Relaxed structures from a DFT study of these cases:
- N on O's site with added H near the interface of amorphous HfO2 on amorphous InGaZn4O7
- N on O's site near the interface of amorphous HfO2 on amorphous InGaZn4O7

They can include metastable forms and reference structures, such as a clean host or a free molecule. Learned potentials proposed many of the starting structures, and made any amorphous part.

A periodic cell (Ga11HHf40In11NO156Zn44, charge +1, net moment 1 μB), relaxed in HSE06:
264
Lattice="11 0 0 0 11 0 0 0 26.5684" pbc="T T T"
O 4.424 8.619 0.081
O 10.966 7.121 0.544
O 2.973 6.476 0.624
In 1.491 2.53 0.844
O 6.799 8.978 0.893
O 9.731 9.504 0.882
Zn 0.16 10.809 1.041
Zn 7.353 7.109 1.098
O 6.181 5.552 1.308
Zn 5.911 1.804 1.423
Zn 2.877 8.388 1.358
O 1.894 9.995 1.385
O 1.309 4.49 1.457
O 5.179 10.986 1.497
In 8 10.521 1.558
Zn 4.421 6.013 1.938
O 10.876 1.596 2.014
Zn 3.334 0.078 2.141
Zn 10.177 7.916 2.181
O 7.823 1.44 2.277
O 2.631 1.874 2.47
Zn 5.56 9.177 2.465
O 5.391 3.241 2.587
O 8.893 4.122 2.687
Zn 6.916 4.371 2.698
Ga 9.308 2.364 2.757
O 8.435 7.24 2.781
O 4.252 7.834 2.803
Zn 1.479 5.183 3.211
O 3.459 5.457 3.611
O 7.058 9.962 3.567
Zn 0.99 1.852 3.716
In 3.733 3.224 3.735
O 0.111 6.497 3.666
O 10.275 9.162 3.921
O 3.981 10.569 3.996
In 9.039 5.696 4.124
Zn 5.775 0.221 4.392
O 1.73 3.539 4.43
Zn 8.21 8.65 4.399
O 9.957 1.872 4.493
Ga 3.687 7.125 4.494
O 7.081 4.875 4.622
O 2.203 8.338 4.595
Zn 10.133 10.935 4.712
Ga 0.411 7.936 4.78
O 5.002 2.076 5.042
O 1.279 0.306 5.093
Ga 2.736 10.034 5.17
Zn 6.35 3.367 5.49
O 8.267 7.185 5.669
O 5.052 7.405 5.673
Zn 1.012 4.653 5.925
O 10.016 4.941 5.862
Zn 9.546 3.044 6.09
Zn 6.512 6.145 6.071
O 8.905 10.437 6.12
O 2.285 6.03 6.383
O 6.007 10.861 6.385
O 0.058 7.924 6.574
Ga 1.181 1.329 6.656
Zn 5.352 8.992 6.748
Zn 4.659 1.31 6.777
O 7.75 2.422 6.75
Ga 7.679 0.511 6.946
O 0.431 2.958 6.929
O 5.357 4.514 6.904
O 3.312 9.536 6.879
In 9.454 6.547 7.316
O 2.844 1.139 7.425
Zn 10.164 9.55 7.351
Zn 3.683 5.262 7.479
Zn 1.926 7.579 7.599
O 0.16 0.236 7.732
O 7.634 5.504 8
In 6.582 3.64 8.421
O 6.34 8.34 8.351
O 5.228 2.015 8.532
Ga 2.647 10.437 8.464
Zn 0.631 3.878 8.716
O 10.676 5.573 8.743
O 9.388 8.376 8.748
O 7.699 0.253 8.755
O 2.598 4.112 8.921
O 3.505 6.877 8.867
O 1.486 9.035 8.87
Zn 3.309 2.323 9.219
Zn 4.626 8.354 9.441
Ga 0.242 0.9 9.453
Zn 5.753 0.485 9.577
In 6.73 6.432 9.602
O 4.184 10.245 9.593
O 2.04 0.746 9.845
O 10.678 2.57 9.803
In 7.703 9.322 9.79
O 5.336 4.88 10.056
In 10.922 8.913 10.278
O 7.342 3.11 10.421
In 3.288 5.505 10.433
O 10.129 10.845 10.406
Zn 8.226 1.344 10.455
Ga 10.253 5.908 10.471
O 6.047 7.95 10.836
O 8.407 6.105 10.891
O 4.025 2.063 11.107
O 0.481 7.12 11.113
O 6.893 10.951 11.089
Zn 5.536 3.338 11.348
O 8.906 8.846 11.486
In 3.318 10.987 11.527
Zn 8.392 4.26 11.656
O 10.391 4.542 11.719
Zn 10.716 2.612 11.756
O 2.253 4.634 12.041
O 1.621 9.796 11.977
O 3.695 6.859 12.116
Zn 2.034 7.933 12.205
Zn 9.376 10.601 12.234
O 9.064 1.594 12.314
Zn 2.641 2.726 12.323
Ga 5.173 7.897 12.517
O 4.704 9.685 12.518
Zn 8.286 7.372 12.561
O 0.992 1.819 12.947
Zn 6.346 10.786 12.952
Zn 0.475 5.475 13.088
O 5.136 3.934 13.201
O 6.509 6.997 13.432
O 3.724 0.84 13.606
O 8.168 4.101 13.584
Zn 3.418 5.171 13.584
Zn 1.01 10.84 13.683
O 1.378 7.099 13.821
N 6.541 1.535 13.906
Ga 8.296 2.272 13.926
O 9.544 6.665 13.902
O 10.153 9.967 13.885
Zn 6.466 5.055 14.013
O 2.877 3.213 14.301
O 7.148 9.542 14.274
Zn 10.742 8.129 14.359
Zn 3.939 10.075 14.391
O 10.89 4.266 14.645
Hf 4.693 2.338 14.68
O 4.458 8.182 14.754
O 2.095 9.644 14.91
Hf 1.063 2.665 14.95
O 9.38 1.566 15.242
Hf 9.254 5.261 15.372
O 3.081 5.724 15.444
Hf 8.703 10.324 15.368
Hf 2.537 7.662 15.511
Hf 6.473 7.856 15.528
O 0.996 0.821 15.557
O 7.251 5.902 15.63
O 5.066 3.83 16.042
O 8.432 8.361 16.133
O 0.613 7.94 16.212
O 8.187 3.764 16.272
O 7.435 0.549 16.439
O 4.519 0.974 16.39
O 10.204 9.998 16.617
O 1.846 3.273 16.746
H 3.662 1.022 16.874
Hf 1.271 10.261 16.857
O 5.397 6.628 17.036
O 5.838 9.183 16.972
Hf 3.369 4.63 17.151
O 9.804 6.037 17.152
O 2.883 8.807 17.234
Hf 8.729 2.067 17.275
Hf 6.603 4.744 17.409
Hf 10.047 8.051 17.483
Hf 5.93 0.097 17.769
O 2.06 0.725 17.966
O 10.269 3.503 18.075
Hf 4.484 7.972 18.202
O 10.232 1.025 18.259
O 2.971 6.262 18.28
O 7.276 2.931 18.39
Hf 0.944 2.3 18.474
O 4.892 4.282 18.505
O 0.286 9.442 18.667
O 7.687 5.847 18.768
O 7.61 0.393 18.931
O 8.718 8.716 18.917
O 4.82 9.892 19.021
O 2.351 3.82 19.138
O 5.136 1.495 19.247
Hf 9.559 5.097 19.201
O 0.339 6.909 19.346
Hf 9.44 10.616 19.585
O 5.647 7.442 19.836
Hf 4.206 3.241 20.101
Hf 1.866 5.694 20.067
Hf 7.678 7.69 20.296
Hf 7.252 2.034 20.38
O 8.69 3.67 20.427
Hf 1.095 8.768 20.368
O 0.711 1.988 20.478
O 2.792 7.576 20.604
O 2.431 10.318 20.56
Hf 4.39 10.985 20.601
O -0.001 4.676 20.69
O 9.054 1.166 20.821
O 9.033 6.422 20.913
O 5.911 3.455 21.103
O 10.925 10.354 21.066
O 3.372 1.675 21.208
O 3.55 4.962 21.181
O 8.401 9.537 21.282
O 6.228 0.502 21.404
Hf 10.122 2.758 21.537
Hf 4.716 7.419 21.679
Hf 1.619 0.709 21.86
O 4.741 9.468 21.929
O 6.746 8.001 22.147
O 10.99 8.008 22.062
O 1.414 5.955 22.301
Hf 10.238 5.913 22.469
O 7.793 2.519 22.645
O 5.751 5.911 22.624
Hf 6.649 10.043 22.719
O 10.868 1.179 22.919
O 1.721 3.245 22.937
Hf 9.922 9.873 22.856
Hf 6.546 4.096 22.977
O 1.661 9.741 23.027
Hf 2.938 4.671 23.129
O 10.306 3.964 23.168
O 8.287 5.507 23.418
O 3.578 7.301 23.355
Hf 1.554 7.721 23.469
O 4.623 3.504 23.624
O 8.322 10.901 23.556
O 2.372 1.003 23.803
O 8.864 8.283 23.779
Hf 7.138 7.093 24.096
O 5.753 0.604 24.215
Hf 0.553 2.466 24.492
O 10.967 6.733 24.465
O 6.104 8.905 24.487
Hf 7.763 1.522 24.633
O 10.806 9.683 24.748
O 2.459 5.692 24.834
Hf 4.08 1.899 24.851
Zn 9.16 4.149 24.877
O 7.206 3.595 24.954
Hf 1.87 10.438 25.034
O 9.557 2.115 25.073
O 5.624 6.121 25.233
O 2.159 8.409 25.288
Hf 3.93 7.154 25.446
O 2.417 2.927 25.585
Hf 9.87 8.112 25.647
O 3.699 0.043 25.748
O 0.004 4.119 25.716
O 8.212 7.01 25.902
O 0.83 0.908 26.044
Hf 5.59 10.195 26.042
O 7.31 0.393 26.293
Zn 5.935 4.41 26.255
O 5.141 2.612 26.362
Hf 1.105 5.65 26.389

A periodic cell (Ga11HHf40In11NO156Zn44), relaxed in HSE06:
264
Lattice="11 0 0 0 11 0 0 0 26.5684" pbc="T T T"
O 4.392 8.607 0.125
O 10.947 7.107 0.544
O 2.947 6.475 0.65
In 1.471 2.507 0.845
O 6.775 8.96 0.91
O 9.717 9.491 0.876
Zn 7.341 7.093 1.101
Zn 0.164 10.78 1.051
O 6.165 5.539 1.314
Zn 5.906 1.782 1.413
Zn 2.862 8.368 1.428
O 1.289 4.469 1.46
O 1.864 9.962 1.504
O 5.16 10.97 1.507
In 7.986 10.5 1.562
O 10.871 1.578 2.02
Zn 4.421 6.034 1.966
Zn 3.323 0.067 2.166
Zn 10.173 7.915 2.176
O 7.827 1.422 2.282
O 2.629 1.871 2.47
Zn 5.536 9.152 2.493
O 5.412 3.212 2.591
O 8.898 4.114 2.688
Zn 6.919 4.365 2.697
Ga 9.307 2.353 2.761
O 8.435 7.234 2.779
O 4.231 7.814 2.873
Zn 1.482 5.177 3.2
O 3.463 5.426 3.612
O 7.049 9.953 3.57
Zn 0.991 1.851 3.718
In 3.743 3.215 3.727
O 0.122 6.508 3.658
O 10.26 9.172 3.92
O 3.989 10.588 4.019
In 9.05 5.698 4.121
Zn 5.787 0.228 4.399
O 1.735 3.536 4.429
Zn 8.213 8.657 4.402
O 9.964 1.881 4.5
O 7.095 4.884 4.618
Ga 3.63 7.059 4.595
O 2.193 8.357 4.602
Zn 10.137 10.943 4.73
Ga 0.404 7.955 4.772
O 5.016 2.084 5.043
O 1.282 0.313 5.101
Ga 2.74 10.039 5.176
Zn 6.364 3.376 5.489
O 8.283 7.193 5.665
O 5.055 7.404 5.702
Zn 1.056 4.691 5.907
O 10.051 4.967 5.857
Zn 9.575 3.069 6.093
Zn 6.527 6.155 6.075
O 8.91 10.438 6.132
O 2.385 6.092 6.274
O 6.021 10.869 6.391
O 0.082 7.938 6.574
Ga 1.195 1.357 6.654
O 7.774 2.442 6.741
Zn 4.679 1.325 6.779
Zn 5.365 8.998 6.761
O 0.471 3.001 6.919
O 5.367 4.529 6.889
O 3.306 9.523 6.891
Ga 7.694 0.53 6.955
In 9.466 6.577 7.319
O 2.859 1.145 7.415
Zn 10.196 9.576 7.372
Zn 3.716 5.317 7.497
Zn 1.992 7.672 7.548
O 0.129 0.303 7.72
O 7.638 5.544 7.993
In 6.594 3.679 8.414
O 6.347 8.367 8.371
O 5.245 2.047 8.513
Ga 2.666 10.474 8.479
Zn 0.638 3.902 8.714
O 10.671 5.583 8.734
O 7.706 0.296 8.764
O 3.482 6.926 8.847
O 9.395 8.4 8.751
O 1.462 9.103 8.836
O 2.605 4.167 8.901
Zn 3.317 2.371 9.218
Ga 0.252 0.931 9.453
Zn 4.638 8.371 9.482
Zn 5.745 0.553 9.623
In 6.752 6.489 9.608
O 4.194 10.267 9.61
O 2.053 0.787 9.842
O 10.697 2.603 9.808
In 7.718 9.368 9.807
O 5.322 4.958 9.989
In 10.943 8.946 10.29
O 7.337 3.158 10.419
In 3.257 5.556 10.443
O 10.13 10.873 10.388
Zn 8.233 1.38 10.461
Ga 10.267 5.937 10.465
O 8.424 6.133 10.886
O 6.062 8 10.868
O 4.072 2.116 11.053
O 0.527 7.132 11.061
O 6.904 10.971 11.092
Zn 5.492 3.476 11.301
O 8.94 8.877 11.495
In 3.335 10.991 11.542
Zn 8.416 4.285 11.657
O 10.415 4.574 11.713
Zn 10.759 2.648 11.765
O 1.595 9.824 11.937
O 3.693 6.941 12.047
O 2.291 4.621 12.072
Zn 2.042 7.978 12.185
Zn 9.443 10.637 12.242
O 9.098 1.62 12.291
Zn 2.724 2.684 12.399
Zn 8.292 7.407 12.563
Ga 5.161 7.942 12.574
O 4.713 9.736 12.602
H 6.358 2.013 12.772
O 0.997 1.855 12.978
Zn 6.401 10.726 12.976
Zn 0.542 5.459 13.081
O 5.115 4.032 13.157
O 6.529 7.007 13.418
O 3.636 0.931 13.469
O 8.197 4.109 13.58
Zn 3.459 5.11 13.633
N 6.52 1.605 13.692
Zn 1.064 10.873 13.699
O 1.39 7.121 13.785
Ga 8.295 2.267 13.905
O 9.543 6.673 13.896
O 10.205 9.979 13.887
Zn 6.484 5.062 13.982
O 7.201 9.517 14.288
O 2.913 3.212 14.398
Zn 10.748 8.125 14.35
O 10.919 4.283 14.645
Zn 4.058 10.245 14.589
Hf 4.725 2.222 14.722
O 4.513 8.191 14.731
O 2.175 9.703 14.9
Hf 1.092 2.682 14.985
O 9.361 1.548 15.214
Hf 9.267 5.262 15.356
Hf 2.574 7.705 15.438
Hf 8.752 10.304 15.385
O 3.089 5.749 15.454
Hf 6.509 7.835 15.525
O 1 0.842 15.598
O 7.254 5.885 15.618
O 4.751 0.673 16.02
O 5.072 3.757 16.049
O 8.479 8.337 16.135
O 8.189 3.758 16.248
O 0.645 7.932 16.175
O 7.521 0.477 16.499
O 10.253 9.988 16.629
O 1.812 3.302 16.805
Hf 1.312 10.269 16.875
O 5.377 6.56 17.023
O 5.879 9.097 17.006
Hf 3.365 4.623 17.137
O 9.813 6.018 17.148
Hf 8.724 2.061 17.239
O 2.903 8.764 17.202
Hf 6.586 4.708 17.381
Hf 10.1 8.024 17.482
Hf 5.853 0.061 17.662
O 1.941 0.694 18.084
O 10.237 3.497 18.07
Hf 4.479 7.919 18.189
O 10.156 1.022 18.294
O 7.232 2.861 18.337
O 2.972 6.223 18.326
Hf 0.902 2.296 18.513
O 4.872 4.253 18.502
O 7.667 5.797 18.748
O 0.319 9.395 18.656
O 8.746 8.658 18.926
O 7.513 0.297 18.971
O 4.745 9.871 18.966
O 5.089 1.474 19.207
O 2.314 3.793 19.202
Hf 9.536 5.081 19.192
O 0.308 6.865 19.344
Hf 9.367 10.594 19.567
O 5.631 7.419 19.84
Hf 4.178 3.215 20.089
Hf 1.844 5.667 20.085
Hf 7.197 1.973 20.313
Hf 7.657 7.679 20.301
O 8.638 3.617 20.385
Hf 1.062 8.751 20.377
O 0.625 1.985 20.519
O 2.751 7.555 20.635
O 2.393 10.292 20.567
Hf 4.349 10.956 20.552
O 10.936 4.663 20.724
O 8.975 1.107 20.84
O 8.98 6.388 20.925
O 5.887 3.395 21.107
O 10.873 10.326 21.057
O 3.324 1.648 21.176
O 3.558 4.97 21.189
O 8.347 9.503 21.286
O 6.159 0.494 21.415
Hf 10.006 2.717 21.568
Hf 4.686 7.377 21.675
Hf 1.575 0.696 21.835
O 4.706 9.434 21.896
O 10.947 7.972 22.068
O 6.705 7.975 22.163
O 1.395 5.927 22.312
Hf 10.219 5.876 22.455
O 5.738 5.873 22.641
O 7.841 2.516 22.666
Hf 6.587 10.028 22.717
Hf 9.876 9.848 22.847
O 10.839 1.145 22.941
O 1.734 3.253 22.975
Hf 6.537 4.057 22.964
O 1.627 9.71 23.005
Hf 2.953 4.676 23.141
O 10.294 3.928 23.188
O 8.271 5.479 23.428
O 3.557 7.257 23.36
Hf 1.529 7.698 23.461
O 4.618 3.476 23.629
O 8.277 10.872 23.557
O 2.356 0.983 23.776
O 8.828 8.261 23.788
Hf 7.106 7.065 24.095
O 5.726 0.583 24.224
Hf 0.538 2.458 24.487
O 10.956 6.712 24.476
O 6.05 8.879 24.499
Hf 7.751 1.497 24.643
O 10.78 9.656 24.734
Hf 4.056 1.875 24.848
Zn 9.135 4.127 24.883
O 2.455 5.668 24.862
O 7.176 3.568 24.958
Hf 1.837 10.424 24.991
O 9.537 2.091 25.097
O 5.591 6.111 25.252
O 2.148 8.406 25.274
Hf 3.902 7.153 25.468
O 2.395 2.889 25.595
Hf 9.847 8.087 25.639
O 3.663 0.013 25.744
O 10.985 4.097 25.729
O 8.189 6.986 25.906
O 0.816 0.87 26.045
Hf 5.556 10.173 26.057
O 7.279 0.376 26.306
Zn 5.902 4.394 26.254
O 5.109 2.592 26.366
Hf 1.085 5.633 26.395

A periodic cell (Ga11Hf40In11O157Zn44), relaxed in r2SCAN:
263
Lattice="11 0 0 0 11 0 0 0 26.5684" pbc="T T T"
O 4.391 8.608 0.111
O 10.913 7.136 0.574
O 2.936 6.478 0.651
In 1.511 2.55 0.825
O 6.745 8.985 0.945
O 9.701 9.522 0.884
Zn 7.319 7.129 1.15
Zn 0.136 10.821 1.063
O 6.161 5.565 1.305
O 1.878 9.991 1.331
Zn 5.881 1.816 1.472
O 1.298 4.495 1.467
Zn 2.872 8.38 1.474
O 5.178 10.996 1.517
In 7.971 10.52 1.625
O 10.858 1.611 1.981
Zn 4.411 5.998 1.984
Zn 3.319 0.069 2.115
Zn 10.133 7.938 2.214
O 7.787 1.472 2.279
O 2.634 1.867 2.445
O 5.359 3.287 2.562
Zn 5.526 9.15 2.577
O 8.879 4.148 2.661
Zn 6.903 4.381 2.714
Ga 9.29 2.386 2.757
O 8.39 7.27 2.799
O 4.228 7.792 2.859
Zn 1.443 5.169 3.234
O 3.428 5.411 3.6
O 0.081 6.495 3.638
O 7.04 9.977 3.6
Zn 0.971 1.841 3.684
In 3.724 3.217 3.766
O 10.262 9.166 3.897
O 3.99 10.549 3.952
In 9.013 5.719 4.138
Zn 5.766 0.255 4.397
O 1.693 3.516 4.423
O 9.946 1.872 4.484
O 2.176 8.334 4.503
Zn 8.2 8.728 4.535
O 7.065 4.883 4.632
Ga 3.598 7.018 4.617
Zn 10.148 10.938 4.7
Ga 0.396 7.936 4.758
O 1.267 0.286 5.03
O 5.027 2.059 5.029
Ga 2.729 10.008 5.115
Zn 6.383 3.353 5.508
O 8.26 7.191 5.697
O 5.053 7.364 5.688
Zn 1.024 4.678 5.908
O 10.03 4.947 5.866
Zn 9.551 3.049 6.099
Zn 6.517 6.126 6.141
O 8.876 10.335 6.052
O 2.385 6.07 6.231
O 5.983 10.832 6.39
Ga 1.186 1.342 6.586
O 0.097 7.902 6.563
O 7.766 2.387 6.719
Zn 5.361 8.957 6.733
Zn 4.683 1.335 6.787
O 3.271 9.434 6.822
Ga 7.69 0.475 6.889
O 0.453 2.976 6.909
O 5.351 4.464 6.913
O 2.849 1.086 7.337
In 9.451 6.538 7.346
Zn 10.196 9.528 7.325
Zn 3.689 5.245 7.456
Zn 1.972 7.623 7.534
O 0.095 0.266 7.639
O 7.62 5.507 8.025
O 6.349 8.292 8.35
Ga 2.653 10.425 8.364
In 6.588 3.62 8.465
O 5.19 1.992 8.576
O 7.721 0.229 8.7
Zn 0.646 3.865 8.695
O 10.73 5.573 8.741
O 9.44 8.372 8.743
O 3.478 6.844 8.816
O 1.475 9.062 8.836
O 2.612 4.08 8.907
Zn 3.319 2.304 9.265
Ga 0.208 0.904 9.367
Zn 4.622 8.302 9.396
Zn 5.795 0.433 9.521
O 4.188 10.204 9.516
In 6.701 6.423 9.681
In 7.743 9.287 9.748
O 2.022 0.756 9.764
O 10.64 2.573 9.766
O 5.354 4.813 10.167
In 10.959 8.919 10.301
Zn 8.3 1.289 10.404
In 3.303 5.477 10.42
O 10.1 10.893 10.388
O 7.38 3.035 10.451
Ga 10.317 5.891 10.477
O 8.454 6.114 10.907
O 5.962 8.04 10.893
O 6.935 10.888 11.026
O 0.541 7.092 11.139
O 4.013 1.925 11.235
In 3.257 10.852 11.362
Zn 5.595 3.194 11.48
O 8.974 8.863 11.497
Zn 8.446 4.227 11.571
Zn 10.767 2.565 11.703
O 10.456 4.505 11.718
O 1.542 9.739 11.928
O 2.295 4.597 12.108
O 3.715 6.885 12.14
Zn 2.61 2.7 12.311
Zn 2.028 7.9 12.268
Zn 9.44 10.598 12.267
O 9.094 1.565 12.372
Zn 8.377 7.379 12.537
Ga 5.125 8.005 12.608
O 4.565 9.857 12.783
Zn 6.426 10.597 12.826
O 0.984 1.735 12.94
Zn 0.595 5.414 13.088
O 5.998 1.549 13.152
O 5.166 4.07 13.282
O 6.592 7.128 13.41
O 8.282 4.19 13.533
Zn 3.583 5.284 13.456
Zn 1.091 10.733 13.695
Zn 6.583 5.175 13.876
O 9.598 6.715 13.918
O 1.436 7.051 13.897
O 10.225 9.963 13.938
Ga 8.626 2.427 13.951
O 6.877 1.818 14.335
O 3.007 2.633 14.297
O 7.206 9.675 14.314
Zn 10.844 8.124 14.388
O 10.958 4.232 14.626
Hf 4.897 2.439 14.804
O 4.546 8.082 14.81
O 2.239 9.598 14.88
Zn 4.142 10.082 14.873
Hf 1.074 2.55 14.975
O 9.644 1.719 15.306
Hf 9.338 5.281 15.326
O 3.115 5.546 15.284
Hf 8.819 10.331 15.438
Hf 6.602 7.87 15.498
O 1.081 0.721 15.565
O 7.317 5.911 15.557
Hf 2.623 7.537 15.634
O 4.783 0.7 15.896
O 8.525 8.39 16.134
O 5.106 3.836 16.162
O 8.211 3.808 16.243
O 0.707 7.967 16.256
O 7.639 0.587 16.527
O 1.834 3.262 16.743
O 10.28 10.012 16.743
O 5.936 9.265 16.926
Hf 1.385 10.249 16.91
Hf 3.333 4.667 17.102
O 9.799 6.051 17.114
O 5.66 6.735 17.059
O 3.067 9.042 17.159
Hf 8.781 2.169 17.299
Hf 6.65 4.853 17.397
Hf 10.147 8.023 17.541
Hf 5.908 0.198 17.634
O 3.041 6.581 17.626
O 1.95 0.732 18.119
O 10.268 3.575 18.121
Hf 4.609 8.092 18.101
O 10.201 1.082 18.342
O 7.259 2.987 18.368
Hf 0.919 2.34 18.537
O 4.847 4.506 18.526
O 0.462 9.299 18.708
O 7.718 5.91 18.797
O 7.524 0.4 18.987
O 8.781 8.711 18.951
O 4.858 10.005 18.966
O 2.283 4.021 19.135
O 5.097 1.612 19.162
Hf 9.58 5.17 19.224
O 0.215 6.683 19.261
Hf 9.354 10.66 19.602
O 5.598 7.5 19.827
Hf 4.201 3.359 20.075
Hf 7.214 2.081 20.34
Hf 1.653 5.631 20.333
Hf 7.65 7.726 20.308
O 8.646 3.692 20.43
Hf 4.38 0.085 20.542
O 0.621 2.085 20.533
Hf 1.148 8.884 20.487
O 2.694 7.494 20.622
O 2.434 10.402 20.64
O 8.976 1.18 20.868
O 10.884 4.695 20.859
O 8.948 6.453 21.005
O 3.326 1.786 21.124
O 5.885 3.501 21.11
O 10.872 10.408 21.072
O 3.457 4.921 21.299
O 8.332 9.573 21.29
O 6.158 0.601 21.426
Hf 9.99 2.794 21.633
Hf 4.673 7.43 21.682
O 4.717 9.506 21.85
Hf 1.59 0.846 21.888
O 10.983 7.962 22.05
O 6.695 8.029 22.167
O 1.357 5.878 22.425
O 5.725 5.922 22.6
Hf 10.093 5.974 22.618
O 7.816 2.578 22.679
Hf 6.592 10.084 22.697
O 1.613 3.113 22.885
Hf 9.915 9.882 22.88
O 10.816 1.158 22.988
Hf 6.506 4.111 23.013
O 1.548 9.703 23.021
Hf 2.845 4.53 23.231
O 10.233 3.985 23.283
O 3.57 7.391 23.383
O 8.209 5.501 23.498
Hf 1.534 7.69 23.506
O 4.596 3.475 23.633
O 8.29 10.893 23.569
O 8.892 8.21 23.739
O 2.457 0.924 23.769
Hf 7.075 7.131 24.113
O 5.726 0.63 24.217
Hf 0.454 2.474 24.546
O 10.931 6.738 24.529
O 6.094 8.949 24.495
Hf 7.724 1.499 24.677
O 2.415 5.708 24.844
O 10.742 9.722 24.79
Hf 4.086 1.853 24.866
O 7.155 3.578 25.006
Zn 9.09 4.14 24.993
Hf 1.843 10.427 25.04
O 9.505 2.098 25.166
O 5.581 6.106 25.22
O 2.106 8.408 25.317
O 2.378 2.975 25.476
Hf 3.893 7.15 25.483
Hf 9.824 8.142 25.694
O 3.67 0.032 25.797
O 10.953 4.127 25.779
O 8.141 7.08 25.921
O 0.831 0.929 26.032
Hf 5.564 10.178 26.107
O 7.298 0.364 26.307
Zn 5.892 4.401 26.308
O 5.083 2.604 26.396
Hf 1.069 5.681 26.432
